Relaxed structures from a DFT study of gaseous TiF3(OH); name: trifluoro(hydroxo)titanium

They can include metastable forms and fragments. An ion may have rearranged or come apart. Learned potentials proposed many of the starting structures.

The neutral form of TiF3(OH) (3 F, 1 H, 1 O and 1 Ti atoms, singlet), relaxed in ωB97X-D3(BJ):
6
pbc="F F F"
Ti -0.083 -0.226 0.359
F -0.628 -1.766 -0.281
F -1.486 0.617 0.99
F 1.094 -0.485 1.632
O 0.658 0.729 -0.928
H 0.446 1.132 -1.772

The cation of TiF3(OH) (3 F, 1 H, 1 O and 1 Ti atoms, charge +1, doublet), relaxed in ωB97X-D3(BJ):
6
pbc="F F F"
Ti -0.136 -0.322 0.504
F -0.585 -1.745 -0.319
F -1.455 0.645 0.981
F 1.017 -0.563 1.73
O 0.766 0.8 -1.034
H 0.392 1.185 -1.862

The anion of TiF3(OH) (3 F, 1 H, 1 O and 1 Ti atoms, charge -1, doublet), relaxed in ωB97X-D3(BJ):
6
pbc="F F F"
Ti -0.239 -0.019 0.362
F -1.785 0.644 -0.471
F 0.84 1.17 1.334
F -0.839 -1.286 1.599
O 0.867 -0.581 -1.091
H 1.155 0.072 -1.734
